Relaxed surfaces of CuPd7S8 (P2/m)

Miller indices refer to the conventional cell with roughly a = 6.5 Å, b = 6.6 Å, c = 6.5 Å, beta = 90.1°. A slab's termination, or an adsorbate's site, needn't be the most stable one. Unless it was free, the lattice is the bulk crystal's, which may come from another functional.

A (11-1) slab with H added as an adsorbate (6 Cu, 1 H, 42 Pd and 48 S atoms), relaxed in r2SCAN with the first 49 atoms held:
97
Lattice="9.2332 0 0 -0.1705 15.9702 0 0 0 25.5178" pbc="T T F"
S 0.308 2.266 6.348
Cu 1.422 0.375 6.354
S 5.522 9.901 6.733
S 0.166 11.119 6.784
S 2.035 14.305 6.836
S 4.841 3.131 6.917
S 6.736 6.234 6.873
Pd 8.1 0.623 7.057
Pd 3.328 4.793 7.224
Pd 9.019 6.641 7.152
Pd 3.702 8.517 7.244
Pd 4.33 14.615 7.187
S 2.099 6.785 7.284
Pd 7.885 12.759 7.252
S 6.618 14.703 7.398
Pd 2.149 12.013 7.63
Pd 6.882 4.011 7.662
S 2.564 1.188 8.187
S 6.918 9.216 8.176
Pd 1.238 3.086 8.389
Pd 0.052 9.451 8.409
S 8.872 4.813 8.512
Pd 4.806 1.47 8.598
S 7.083 1.922 8.609
S 2.393 9.923 8.56
S 4.094 12.847 8.618
Pd 5.757 7.271 8.743
Pd 5.77 11.209 8.674
Pd 1.11 15.275 8.822
S 4.249 5.553 9.144
S 8.816 13.541 9.189
Cu 2.313 6.658 9.579
Cu 6.862 14.606 9.665
S 0.397 7.765 10.117
S 4.949 15.717 10.202
Pd 8.131 5.929 10.467
S 2.161 3.435 10.577
Pd 4.51 3.8 10.631
Pd 3.392 13.955 10.589
S 0.424 0.407 10.7
Pd 8.09 2.146 10.718
S 4.931 8.415 10.67
Pd 3.361 10.161 10.735
Pd 9.047 11.817 10.718
S 6.706 11.484 10.771
S 6.809 4.067 11.076
S 2.104 12.072 11.154
Pd 2.398 1.298 11.509
Pd 6.93 9.283 11.509
S 2.537 6.491 11.844
S 7.063 14.501 11.937
Pd 1.263 8.406 12.244
Pd 5.953 0.447 12.298
S 4.378 2.182 12.311
Pd 4.831 6.755 12.308
S 7.18 7.118 12.343
Pd 1.231 4.619 12.414
S 8.916 10.134 12.36
Pd 0.125 14.752 12.384
S 2.47 15.128 12.444
Pd 5.74 12.649 12.54
S 8.928 2.843 12.811
S 4.223 10.844 12.848
Cu 7.02 3.949 13.343
Cu 2.309 11.928 13.418
S 5.073 5.011 13.814
S 0.354 12.976 13.872
Pd 3.539 3.286 14.191
Pd 8.099 11.206 14.315
S 6.98 0.655 14.403
Pd 0.022 1.113 14.415
S 0.538 5.728 14.387
S 2.294 8.612 14.352
Pd 4.583 9.116 14.415
Pd 8.125 7.456 14.528
S 5.02 13.745 14.513
Pd 3.415 15.478 14.633
S 2.26 1.407 14.842
S 6.818 9.367 14.958
Pd 2.542 6.535 15.302
Pd 7.019 14.532 15.353
S 7.289 3.85 15.607
Pd 6.046 5.808 15.718
S 2.58 11.771 15.684
Pd 0.341 3.947 15.815
Pd 1.186 9.938 15.842
Pd 4.89 11.885 15.83
Pd 1.337 13.752 15.757
Pd 5.976 1.962 15.953
S 4.53 7.457 16.082
S 9.06 15.413 16.09
S 2.632 4.271 16.175
S 7.155 12.303 16.151
S 9.144 8.085 16.565
S 4.527 0.331 16.665
Cu 3.426 2.232 16.658
H 8.118 8.787 17.096

A (11-1) slab with H added as an adsorbate (6 Cu, 1 H, 42 Pd and 48 S atoms), relaxed in r2SCAN with the first 49 atoms held:
97
Lattice="9.2332 0 0 -0.1705 15.9702 0 0 0 25.5178" pbc="T T F"
S 0.308 2.266 6.348
Cu 1.422 0.375 6.354
S 5.522 9.901 6.733
S 0.166 11.119 6.784
S 2.035 14.305 6.836
S 4.841 3.131 6.917
S 6.736 6.234 6.873
Pd 8.1 0.623 7.057
Pd 3.328 4.793 7.224
Pd 9.019 6.641 7.152
Pd 3.702 8.517 7.244
Pd 4.33 14.615 7.187
S 2.099 6.785 7.284
Pd 7.885 12.759 7.252
S 6.618 14.703 7.398
Pd 2.149 12.013 7.63
Pd 6.882 4.011 7.662
S 2.564 1.188 8.187
S 6.918 9.216 8.176
Pd 1.238 3.086 8.389
Pd 0.052 9.451 8.409
S 8.872 4.813 8.512
Pd 4.806 1.47 8.598
S 7.083 1.922 8.609
S 2.393 9.923 8.56
S 4.094 12.847 8.618
Pd 5.757 7.271 8.743
Pd 5.77 11.209 8.674
Pd 1.11 15.275 8.822
S 4.249 5.553 9.144
S 8.816 13.541 9.189
Cu 2.313 6.658 9.579
Cu 6.862 14.606 9.665
S 0.397 7.765 10.117
S 4.949 15.717 10.202
Pd 8.131 5.929 10.467
S 2.161 3.435 10.577
Pd 4.51 3.8 10.631
Pd 3.392 13.955 10.589
S 0.424 0.407 10.7
Pd 8.09 2.146 10.718
S 4.931 8.415 10.67
Pd 3.361 10.161 10.735
Pd 9.047 11.817 10.718
S 6.706 11.484 10.771
S 6.809 4.067 11.076
S 2.104 12.072 11.154
Pd 2.398 1.298 11.509
Pd 6.93 9.283 11.509
S 2.516 6.497 11.864
S 7.06 14.496 11.94
S 7.148 7.082 12.246
Pd 5.969 0.446 12.296
S 4.379 2.183 12.319
Pd 4.807 6.75 12.302
Pd 1.259 8.41 12.281
S 8.923 10.154 12.349
Pd 1.225 4.615 12.428
Pd 0.119 14.765 12.388
S 2.466 15.132 12.432
Pd 5.739 12.633 12.554
S 8.915 2.845 12.823
S 4.227 10.806 12.899
Cu 6.985 3.936 13.348
Cu 2.31 11.912 13.437
S 5.039 5.021 13.826
S 0.374 13.019 13.883
Pd 3.497 3.298 14.182
Pd 8.07 7.361 14.344
Pd 8.094 11.298 14.277
S 6.951 0.691 14.417
S 0.504 5.721 14.398
Pd 0.004 1.133 14.452
S 2.217 8.654 14.453
S 5.008 13.746 14.505
Pd 4.56 9.115 14.601
Pd 3.406 15.461 14.594
S 2.271 1.406 14.865
S 6.93 9.355 14.85
Pd 6.995 14.556 15.348
Pd 2.443 6.563 15.383
S 7.19 3.853 15.619
S 2.528 11.794 15.727
Pd 0.238 3.964 15.837
Pd 5.928 5.803 15.777
Pd 0.923 10.059 15.78
Pd 1.307 13.792 15.798
Pd 4.843 11.934 15.878
Pd 5.881 1.965 16.069
S 9.017 15.445 16.117
S 2.524 4.264 16.153
S 4.433 7.45 16.221
S 7.126 12.333 16.153
S 8.339 8.669 16.282
S 4.416 0.226 16.675
Cu 3.445 2.257 16.676
H 4.993 2.806 17.192

A (11-1) slab (6 Cu, 42 Pd and 48 S atoms), relaxed in r2SCAN with the first 49 atoms held:
96
Lattice="9.2332 0 0 -0.1705 15.9702 0 0 0 25.5178" pbc="T T F"
S 0.308 2.266 6.348
Cu 1.422 0.375 6.354
S 5.522 9.901 6.733
S 0.166 11.119 6.784
S 2.035 14.305 6.836
S 4.841 3.131 6.917
S 6.736 6.234 6.873
Pd 8.1 0.623 7.057
Pd 3.328 4.793 7.224
Pd 9.019 6.641 7.152
Pd 3.702 8.517 7.244
Pd 4.33 14.615 7.187
S 2.099 6.785 7.284
Pd 7.885 12.759 7.252
S 6.618 14.703 7.398
Pd 2.149 12.013 7.63
Pd 6.882 4.011 7.662
S 2.564 1.188 8.187
S 6.918 9.216 8.176
Pd 1.238 3.086 8.389
Pd 0.052 9.451 8.409
S 8.872 4.813 8.512
Pd 4.806 1.47 8.598
S 7.083 1.922 8.609
S 2.393 9.923 8.56
S 4.094 12.847 8.618
Pd 5.757 7.271 8.743
Pd 5.77 11.209 8.674
Pd 1.11 15.275 8.822
S 4.249 5.553 9.144
S 8.816 13.541 9.189
Cu 2.313 6.658 9.579
Cu 6.862 14.606 9.665
S 0.397 7.765 10.117
S 4.949 15.717 10.202
Pd 8.131 5.929 10.467
S 2.161 3.435 10.577
Pd 4.51 3.8 10.631
Pd 3.392 13.955 10.589
S 0.424 0.407 10.7
Pd 8.09 2.146 10.718
S 4.931 8.415 10.67
Pd 3.361 10.161 10.735
Pd 9.047 11.817 10.718
S 6.706 11.484 10.771
S 6.809 4.067 11.076
S 2.104 12.072 11.154
Pd 2.398 1.298 11.509
Pd 6.93 9.283 11.509
S 2.531 6.49 11.839
S 7.069 14.508 11.936
Pd 1.26 8.408 12.238
Pd 5.954 0.454 12.296
S 4.377 2.186 12.313
Pd 4.825 6.754 12.302
S 7.169 7.111 12.322
Pd 1.23 4.62 12.415
S 8.916 10.133 12.366
Pd 0.13 14.753 12.387
S 2.472 15.131 12.444
Pd 5.743 12.66 12.534
S 8.926 2.851 12.81
S 4.244 10.852 12.849
Cu 7.018 3.957 13.338
Cu 2.315 11.925 13.405
S 5.073 5.023 13.824
S 0.367 12.983 13.883
Pd 3.54 3.296 14.193
S 2.338 8.61 14.324
Pd 8.112 11.207 14.327
S 6.982 0.67 14.398
Pd 0.024 1.125 14.414
S 0.552 5.732 14.38
Pd 4.634 9.135 14.441
Pd 8.13 7.446 14.495
S 5.023 13.759 14.506
Pd 3.418 15.491 14.628
S 2.262 1.418 14.845
S 6.872 9.361 15.035
Pd 2.538 6.558 15.328
Pd 7.024 14.545 15.341
S 7.296 3.867 15.592
Pd 6.051 5.823 15.728
S 2.574 11.786 15.656
Pd 0.347 3.961 15.818
Pd 1.215 9.863 15.809
Pd 4.886 11.909 15.831
Pd 1.341 13.772 15.772
Pd 5.979 1.979 15.946
S 4.539 7.468 16.098
S 7.152 12.321 16.14
S 9.059 15.429 16.089
S 2.636 4.282 16.177
S -0.062 8.125 16.436
S 4.534 0.346 16.656
Cu 3.425 2.241 16.662

A (11-1) slab with S added as an adsorbate (6 Cu, 42 Pd and 49 S atoms), relaxed in r2SCAN with the first 49 atoms held:
97
Lattice="9.2332 0 0 -0.1705 15.9702 0 0 0 25.5178" pbc="T T F"
S 0.308 2.266 6.348
Cu 1.422 0.375 6.354
S 5.522 9.901 6.733
S 0.166 11.119 6.784
S 2.035 14.305 6.836
S 4.841 3.131 6.917
S 6.736 6.234 6.873
Pd 8.1 0.623 7.057
Pd 3.328 4.793 7.224
Pd 9.019 6.641 7.152
Pd 3.702 8.517 7.244
Pd 4.33 14.615 7.187
S 2.099 6.785 7.284
Pd 7.885 12.759 7.252
S 6.618 14.703 7.398
Pd 2.149 12.013 7.63
Pd 6.882 4.011 7.662
S 2.564 1.188 8.187
S 6.918 9.216 8.176
Pd 1.238 3.086 8.389
Pd 0.052 9.451 8.409
S 8.872 4.813 8.512
Pd 4.806 1.47 8.598
S 7.083 1.922 8.609
S 2.393 9.923 8.56
S 4.094 12.847 8.618
Pd 5.757 7.271 8.743
Pd 5.77 11.209 8.674
Pd 1.11 15.275 8.822
S 4.249 5.553 9.144
S 8.816 13.541 9.189
Cu 2.313 6.658 9.579
Cu 6.862 14.606 9.665
S 0.397 7.765 10.117
S 4.949 15.717 10.202
Pd 8.131 5.929 10.467
S 2.161 3.435 10.577
Pd 4.51 3.8 10.631
Pd 3.392 13.955 10.589
S 0.424 0.407 10.7
Pd 8.09 2.146 10.718
S 4.931 8.415 10.67
Pd 3.361 10.161 10.735
Pd 9.047 11.817 10.718
S 6.706 11.484 10.771
S 6.809 4.067 11.076
S 2.104 12.072 11.154
Pd 2.398 1.298 11.509
Pd 6.93 9.283 11.509
S 2.509 6.508 11.861
S 7.074 14.493 11.925
S 7.132 7.083 12.241
Pd 5.978 0.447 12.263
S 4.378 2.171 12.333
Pd 4.797 6.748 12.299
Pd 1.254 8.429 12.265
Pd 1.206 4.63 12.405
S 8.916 10.161 12.35
Pd 0.131 14.771 12.395
Pd 5.74 12.63 12.532
S 2.481 15.15 12.476
S 8.929 2.85 12.826
S 4.232 10.809 12.891
Cu 6.968 3.909 13.366
Cu 2.32 11.914 13.45
S 5.018 5 13.81
S 0.383 13.017 13.881
Pd 3.496 3.271 14.217
S 7.023 0.684 14.335
Pd 8.02 7.378 14.341
Pd 8.092 11.306 14.279
S 0.436 5.751 14.354
S 2.199 8.721 14.42
Pd 0.068 1.146 14.467
S 5.019 13.717 14.474
Pd 4.552 9.122 14.589
Pd 3.43 15.43 14.686
S 6.909 9.376 14.858
S 2.324 1.377 15.025
Pd 2.376 6.631 15.328
Pd 7.023 14.553 15.31
S 7.097 3.762 15.663
Pd 0.177 3.973 15.781
Pd 5.846 5.736 15.788
Pd 0.905 10.078 15.793
S 2.533 11.787 15.76
Pd 1.312 13.777 15.803
Pd 4.854 11.934 15.881
S 2.431 4.389 16.045
Pd 5.968 1.702 16.079
S 9.039 15.445 16.117
S 4.393 7.439 16.193
S 7.134 12.348 16.159
S 8.317 8.682 16.285
S 4.652 15.771 16.742
Cu 3.073 2.519 16.868
S 4.518 1.44 17.992

A (11-1) slab with S added as an adsorbate (6 Cu, 42 Pd and 49 S atoms), relaxed in r2SCAN with the first 49 atoms held:
97
Lattice="9.2332 0 0 -0.1705 15.9702 0 0 0 25.5178" pbc="T T F"
S 0.308 2.266 6.348
Cu 1.422 0.375 6.354
S 5.522 9.901 6.733
S 0.166 11.119 6.784
S 2.035 14.305 6.836
S 4.841 3.131 6.917
S 6.736 6.234 6.873
Pd 8.1 0.623 7.057
Pd 3.328 4.793 7.224
Pd 9.019 6.641 7.152
Pd 3.702 8.517 7.244
Pd 4.33 14.615 7.187
S 2.099 6.785 7.284
Pd 7.885 12.759 7.252
S 6.618 14.703 7.398
Pd 2.149 12.013 7.63
Pd 6.882 4.011 7.662
S 2.564 1.188 8.187
S 6.918 9.216 8.176
Pd 1.238 3.086 8.389
Pd 0.052 9.451 8.409
S 8.872 4.813 8.512
Pd 4.806 1.47 8.598
S 7.083 1.922 8.609
S 2.393 9.923 8.56
S 4.094 12.847 8.618
Pd 5.757 7.271 8.743
Pd 5.77 11.209 8.674
Pd 1.11 15.275 8.822
S 4.249 5.553 9.144
S 8.816 13.541 9.189
Cu 2.313 6.658 9.579
Cu 6.862 14.606 9.665
S 0.397 7.765 10.117
S 4.949 15.717 10.202
Pd 8.131 5.929 10.467
S 2.161 3.435 10.577
Pd 4.51 3.8 10.631
Pd 3.392 13.955 10.589
S 0.424 0.407 10.7
Pd 8.09 2.146 10.718
S 4.931 8.415 10.67
Pd 3.361 10.161 10.735
Pd 9.047 11.817 10.718
S 6.706 11.484 10.771
S 6.809 4.067 11.076
S 2.104 12.072 11.154
Pd 2.398 1.298 11.509
Pd 6.93 9.283 11.509
S 2.515 6.498 11.863
S 7.055 14.489 11.942
S 7.14 7.081 12.242
Pd 5.965 0.441 12.293
S 4.386 2.177 12.311
Pd 4.804 6.746 12.294
Pd 1.257 8.41 12.283
Pd 1.217 4.622 12.418
S 8.92 10.154 12.352
Pd 0.117 14.76 12.387
S 2.464 15.13 12.439
Pd 5.734 12.623 12.56
S 8.915 2.842 12.825
S 4.225 10.785 12.913
Cu 6.981 3.944 13.324
Cu 2.307 11.903 13.442
S 5.048 5.042 13.833
S 0.365 13.012 13.881
Pd 3.5 3.304 14.148
Pd 8.052 7.359 14.34
Pd 8.079 11.291 14.281
S 6.936 0.677 14.421
S 0.486 5.73 14.383
Pd -0.008 1.142 14.489
S 2.207 8.653 14.459
S 4.998 13.736 14.512
Pd 4.553 9.077 14.636
Pd 3.405 15.458 14.613
S 2.283 1.416 14.877
S 6.911 9.341 14.864
Pd 2.427 6.569 15.395
Pd 6.985 14.546 15.354
S 7.178 3.836 15.563
S 2.516 11.787 15.735
Pd 0.208 3.956 15.811
Pd 0.909 10.062 15.774
Pd 1.296 13.785 15.796
Pd 5.789 5.655 15.931
Pd 4.833 11.923 15.883
Pd 5.963 1.959 16.096
S 2.47 4.263 16.07
S 9.009 15.439 16.131
S 7.114 12.325 16.16
S 4.391 7.424 16.295
S 8.326 8.664 16.282
S 4.401 0.298 16.687
Cu 3.331 2.278 16.695
S 4.99 3.251 17.762

A (11-1) slab (6 Cu, 42 Pd and 48 S atoms), relaxed in r2SCAN with the first 49 atoms held:
96
Lattice="9.2332 0 0 -0.1705 15.9702 0 0 0 25.5178" pbc="T T F"
S 0.308 2.266 6.348
Cu 1.422 0.375 6.354
S 5.522 9.901 6.733
S 0.166 11.119 6.784
S 2.035 14.305 6.836
S 4.841 3.131 6.917
S 6.736 6.234 6.873
Pd 8.1 0.623 7.057
Pd 3.328 4.793 7.224
Pd 9.019 6.641 7.152
Pd 3.702 8.517 7.244
Pd 4.33 14.615 7.187
S 2.099 6.785 7.284
Pd 7.885 12.759 7.252
S 6.618 14.703 7.398
Pd 2.149 12.013 7.63
Pd 6.882 4.011 7.662
S 2.564 1.188 8.187
S 6.918 9.216 8.176
Pd 1.238 3.086 8.389
Pd 0.052 9.451 8.409
S 8.872 4.813 8.512
Pd 4.806 1.47 8.598
S 7.083 1.922 8.609
S 2.393 9.923 8.56
S 4.094 12.847 8.618
Pd 5.757 7.271 8.743
Pd 5.77 11.209 8.674
Pd 1.11 15.275 8.822
S 4.249 5.553 9.144
S 8.816 13.541 9.189
Cu 2.313 6.658 9.579
Cu 6.862 14.606 9.665
S 0.397 7.765 10.117
S 4.949 15.717 10.202
Pd 8.131 5.929 10.467
S 2.161 3.435 10.577
Pd 4.51 3.8 10.631
Pd 3.392 13.955 10.589
S 0.424 0.407 10.7
Pd 8.09 2.146 10.718
S 4.931 8.415 10.67
Pd 3.361 10.161 10.735
Pd 9.047 11.817 10.718
S 6.706 11.484 10.771
S 6.809 4.067 11.076
S 2.104 12.072 11.154
Pd 2.398 1.298 11.509
Pd 6.93 9.283 11.509
S 2.521 6.493 11.864
S 7.049 14.498 11.943
S 7.152 7.081 12.245
Pd 5.939 0.449 12.301
S 4.372 2.189 12.318
Pd 4.811 6.747 12.298
Pd 1.265 8.404 12.283
S 8.927 10.15 12.348
Pd 1.234 4.61 12.431
Pd 0.115 14.765 12.386
S 2.463 15.129 12.44
Pd 5.729 12.635 12.552
S 8.91 2.848 12.817
S 4.228 10.801 12.902
Cu 6.995 3.958 13.352
Cu 2.312 11.907 13.441
S 5.041 5.025 13.828
S 0.374 13.012 13.874
Pd 3.513 3.29 14.197
Pd 8.086 7.357 14.343
Pd 8.098 11.293 14.277
S 6.945 0.673 14.41
Pd -0.012 1.125 14.422
S 0.528 5.718 14.401
S 2.232 8.643 14.458
S 4.985 13.752 14.506
Pd 4.572 9.113 14.61
Pd 3.385 15.477 14.627
S 2.231 1.406 14.829
S 6.94 9.348 14.85
Pd 2.474 6.551 15.388
Pd 6.973 14.555 15.36
S 7.236 3.862 15.62
S 2.523 11.781 15.736
Pd 0.292 3.952 15.832
Pd 5.971 5.808 15.764
Pd 0.922 10.048 15.773
Pd 1.295 13.773 15.794
Pd 4.837 11.927 15.868
Pd 5.919 1.974 15.952
S 7.12 12.331 16.147
S 9.015 15.435 16.103
S 2.586 4.26 16.185
S 4.457 7.446 16.234
S 8.342 8.659 16.285
S 4.485 0.328 16.668
Cu 3.369 2.217 16.663

A (100) slab (4 Cu, 28 Pd and 32 S atoms), relaxed in r2SCAN:
64
Lattice="6.6219 0 0 0 12.9645 0 0 0 27.148" pbc="T T F"
Pd 3.311 12.665 8.147
Pd 3.311 6.321 8.249
S 1.467 1.083 8.294
S 5.155 1.083 8.294
S 1.309 7.503 8.287
S 5.313 7.503 8.287
Cu 0 12.336 8.426
Pd 0 9.468 8.602
Pd 0 3.01 8.724
S 1.762 4.504 9.045
S 4.86 4.504 9.045
S 1.785 10.975 8.993
S 4.837 10.975 8.993
Pd 3.311 3.281 10.273
Pd 3.311 9.7 10.271
Pd 1.467 6.436 10.388
Pd 5.155 6.436 10.388
Pd 1.623 12.945 10.442
Pd 4.999 12.945 10.442
S 1.765 8.486 11.528
S 4.857 8.486 11.528
S 1.795 2.029 11.558
S 4.827 2.029 11.558
Pd 0 3.44 12.043
Pd 0 9.935 12.026
S 1.496 5.216 12.403
S 5.126 5.216 12.403
S 1.51 11.703 12.43
S 5.112 11.703 12.43
Pd 3.311 1.665 13.319
Pd 3.311 8.134 13.279
Cu 0 6.448 13.565
Cu 0 12.931 13.583
Pd 3.311 4.75 13.829
Pd 3.311 11.245 13.869
S 1.496 1.199 14.745
S 5.126 1.199 14.745
S 1.51 7.676 14.718
S 5.112 7.676 14.718
Pd 0 2.974 15.105
Pd 0 9.444 15.122
S 1.795 4.386 15.59
S 4.827 4.386 15.59
S 1.765 10.894 15.62
S 4.857 10.894 15.62
Pd 1.623 6.434 16.706
Pd 4.999 6.434 16.706
Pd 1.467 12.943 16.76
Pd 5.155 12.943 16.76
Pd 3.311 3.133 16.875
Pd 3.311 9.679 16.877
S 1.762 1.911 18.103
S 4.86 1.911 18.103
S 1.785 8.404 18.155
S 4.837 8.404 18.155
Pd 0 3.404 18.424
Pd 0 9.911 18.546
Cu 0 7.043 18.722
Pd 3.311 0.094 18.899
S 1.467 5.332 18.854
S 5.155 5.332 18.854
S 1.309 11.876 18.861
S 5.313 11.876 18.861
Pd 3.311 6.715 19.001

A (100) slab with H added as an adsorbate (4 Cu, 1 H, 28 Pd and 32 S atoms), relaxed in r2SCAN with the first 33 atoms held:
65
Lattice="6.6219 0 0 0 12.9645 0 0 0 27.148" pbc="T T F"
Pd 3.311 12.665 6.897
S 1.467 1.083 7.044
S 5.155 1.083 7.044
Pd 3.311 6.321 6.999
S 1.309 7.503 7.037
S 5.313 7.503 7.037
Cu 0 12.336 7.176
Pd 0 9.468 7.352
Pd 0 3.01 7.474
S 1.785 10.975 7.743
S 4.837 10.975 7.743
S 1.762 4.504 7.795
S 4.86 4.504 7.795
Pd 3.311 3.281 9.023
Pd 3.311 9.7 9.021
Pd 1.467 6.436 9.138
Pd 5.155 6.436 9.138
Pd 1.623 12.945 9.192
Pd 4.999 12.945 9.192
S 1.795 2.029 10.308
S 4.827 2.029 10.308
S 1.765 8.486 10.278
S 4.857 8.486 10.278
Pd 0 3.44 10.793
Pd 0 9.935 10.776
S 1.496 5.216 11.153
S 5.126 5.216 11.153
S 1.51 11.703 11.18
S 5.112 11.703 11.18
Pd 3.311 8.134 12.029
Pd 3.311 1.665 12.069
Cu 0 6.448 12.315
Cu 0 12.931 12.333
Pd 3.315 4.759 12.581
Pd 3.296 11.236 12.601
S 1.502 1.194 13.508
S 5.135 1.202 13.487
S 1.514 7.681 13.482
S 5.115 7.672 13.466
Pd 0.015 2.977 13.855
Pd 6.613 9.443 13.863
S 4.848 4.393 14.332
S 4.824 10.857 14.316
S 1.807 4.405 14.355
S 1.742 10.914 14.378
Pd 5.052 12.872 15.444
Pd 1.483 0.02 15.533
Pd 5.024 6.433 15.456
Pd 1.611 6.453 15.482
Pd 3.337 3.164 15.622
Pd 3.28 9.71 15.651
S 4.905 1.875 16.817
S 1.77 1.97 16.847
S 4.86 8.403 16.9
S 1.738 8.444 16.954
Pd 0.007 3.431 17.25
Pd 6.569 10.031 17.426
S 4.732 11.543 17.373
Cu 6.605 7.061 17.511
S 5.134 5.347 17.606
S 1.47 5.372 17.642
S 1.344 11.949 17.713
Pd 3.32 0.412 17.76
Pd 3.316 6.776 17.755
H 0.441 12.802 18.232

A (100) slab with H added as an adsorbate (4 Cu, 1 H, 28 Pd and 32 S atoms), relaxed in r2SCAN with the first 33 atoms held:
65
Lattice="6.6219 0 0 0 12.9645 0 0 0 27.148" pbc="T T F"
Pd 3.311 12.665 6.897
S 1.467 1.083 7.044
S 5.155 1.083 7.044
Pd 3.311 6.321 6.999
S 1.309 7.503 7.037
S 5.313 7.503 7.037
Cu 0 12.336 7.176
Pd 0 9.468 7.352
Pd 0 3.01 7.474
S 1.785 10.975 7.743
S 4.837 10.975 7.743
S 1.762 4.504 7.795
S 4.86 4.504 7.795
Pd 3.311 3.281 9.023
Pd 3.311 9.7 9.021
Pd 1.467 6.436 9.138
Pd 5.155 6.436 9.138
Pd 1.623 12.945 9.192
Pd 4.999 12.945 9.192
S 1.795 2.029 10.308
S 4.827 2.029 10.308
S 1.765 8.486 10.278
S 4.857 8.486 10.278
Pd 0 3.44 10.793
Pd 0 9.935 10.776
S 1.496 5.216 11.153
S 5.126 5.216 11.153
S 1.51 11.703 11.18
S 5.112 11.703 11.18
Pd 3.311 8.134 12.029
Pd 3.311 1.665 12.069
Cu 0 6.448 12.315
Cu 0 12.931 12.333
Pd 3.311 4.756 12.574
Pd 3.311 11.241 12.613
S 1.498 1.193 13.498
S 5.124 1.193 13.498
S 1.509 7.679 13.472
S 5.113 7.679 13.472
Pd 0 2.971 13.849
Pd 0 9.448 13.876
S 1.788 4.396 14.332
S 4.834 4.396 14.332
S 1.773 10.892 14.37
S 4.849 10.892 14.37
Pd 1.611 6.437 15.464
Pd 5.011 6.437 15.464
Pd 1.528 12.941 15.502
Pd 5.094 12.941 15.502
Pd 3.311 3.164 15.609
Pd 3.311 9.668 15.613
S 1.754 1.931 16.826
S 4.868 1.931 16.826
S 1.773 8.416 16.91
S 4.849 8.416 16.91
Pd 0 3.428 17.246
Pd 0 9.944 17.338
Cu 0 7.064 17.485
S 1.467 5.347 17.62
S 5.155 5.347 17.62
S 1.469 11.877 17.641
S 5.153 11.877 17.641
Pd 3.311 0.371 17.737
Pd 3.311 6.745 17.763
H 0 12.465 17.972

A (100) slab (4 Cu, 28 Pd and 32 S atoms), relaxed in r2SCAN with the first 33 atoms held:
64
Lattice="6.6219 0 0 0 12.9645 0 0 0 27.148" pbc="T T F"
Pd 3.311 12.665 6.897
S 1.467 1.083 7.044
S 5.155 1.083 7.044
Pd 3.311 6.321 6.999
S 1.309 7.503 7.037
S 5.313 7.503 7.037
Cu 0 12.336 7.176
Pd 0 9.468 7.352
Pd 0 3.01 7.474
S 1.785 10.975 7.743
S 4.837 10.975 7.743
S 1.762 4.504 7.795
S 4.86 4.504 7.795
Pd 3.311 3.281 9.023
Pd 3.311 9.7 9.021
Pd 1.467 6.436 9.138
Pd 5.155 6.436 9.138
Pd 1.623 12.945 9.192
Pd 4.999 12.945 9.192
S 1.795 2.029 10.308
S 4.827 2.029 10.308
S 1.765 8.486 10.278
S 4.857 8.486 10.278
Pd 0 3.44 10.793
Pd 0 9.935 10.776
S 1.496 5.216 11.153
S 5.126 5.216 11.153
S 1.51 11.703 11.18
S 5.112 11.703 11.18
Pd 3.311 8.134 12.029
Pd 3.311 1.665 12.069
Cu 0 6.448 12.315
Cu 0 12.931 12.333
Pd 3.316 4.753 12.585
Pd 3.294 11.23 12.603
S 1.499 1.198 13.494
S 5.134 1.204 13.488
S 1.522 7.675 13.484
S 5.113 7.664 13.469
Pd 0.008 2.979 13.851
Pd 0.003 9.43 13.864
S 4.834 4.375 14.348
S 4.837 10.852 14.299
S 1.806 4.395 14.352
S 1.749 10.896 14.394
Pd 5.041 12.868 15.434
Pd 1.407 0.003 15.526
Pd 1.634 6.443 15.473
Pd 5.015 6.42 15.463
Pd 3.31 3.129 15.639
Pd 3.321 9.708 15.676
S 4.845 1.827 16.855
S 1.736 1.932 16.852
S 4.883 8.364 16.936
S 1.764 8.457 16.978
Pd 6.594 3.388 17.244
S 4.7 11.472 17.305
Pd 0.021 10.029 17.426
Cu 0.021 7.027 17.5
S 1.484 5.326 17.604
S 5.138 5.333 17.603
Pd 3.227 0.23 17.731
S 1.163 12.055 17.677
Pd 3.318 6.763 17.773

A (100) slab with S added as an adsorbate (4 Cu, 28 Pd and 33 S atoms), relaxed in r2SCAN with the first 33 atoms held:
65
Lattice="6.6219 0 0 0 12.9645 0 0 0 27.148" pbc="T T F"
Pd 3.311 12.665 6.897
S 1.467 1.083 7.044
S 5.155 1.083 7.044
Pd 3.311 6.321 6.999
S 1.309 7.503 7.037
S 5.313 7.503 7.037
Cu 0 12.336 7.176
Pd 0 9.468 7.352
Pd 0 3.01 7.474
S 1.785 10.975 7.743
S 4.837 10.975 7.743
S 1.762 4.504 7.795
S 4.86 4.504 7.795
Pd 3.311 3.281 9.023
Pd 3.311 9.7 9.021
Pd 1.467 6.436 9.138
Pd 5.155 6.436 9.138
Pd 1.623 12.945 9.192
Pd 4.999 12.945 9.192
S 1.795 2.029 10.308
S 4.827 2.029 10.308
S 1.765 8.486 10.278
S 4.857 8.486 10.278
Pd 0 3.44 10.793
Pd 0 9.935 10.776
S 1.496 5.216 11.153
S 5.126 5.216 11.153
S 1.51 11.703 11.18
S 5.112 11.703 11.18
Pd 3.311 8.134 12.029
Pd 3.311 1.665 12.069
Cu 0 6.448 12.315
Cu 0 12.931 12.333
Pd 3.311 4.758 12.563
Pd 3.311 11.246 12.626
S 1.496 1.194 13.495
S 5.126 1.194 13.495
S 1.509 7.686 13.473
S 5.113 7.686 13.473
Pd 0 2.973 13.844
Pd 0 9.456 13.895
S 1.781 4.405 14.315
S 4.841 4.405 14.315
S 1.771 10.907 14.389
S 4.851 10.907 14.389
Pd 1.516 0.002 15.517
Pd 5.106 0.002 15.517
Pd 1.616 6.434 15.458
Pd 5.006 6.434 15.458
Pd 3.311 3.19 15.588
Pd 3.311 9.672 15.627
S 1.751 1.969 16.8
S 4.871 1.969 16.8
S 1.783 8.38 16.9
S 4.838 8.38 16.9
Pd 0 3.443 17.248
Pd 0 9.881 17.302
Cu 0 7.046 17.506
S 1.472 5.337 17.614
S 5.15 5.337 17.614
Pd 3.311 0.436 17.718
S 1.511 11.828 17.673
S 5.111 11.828 17.673
Pd 3.311 6.748 17.768
S 0 12.738 18.776
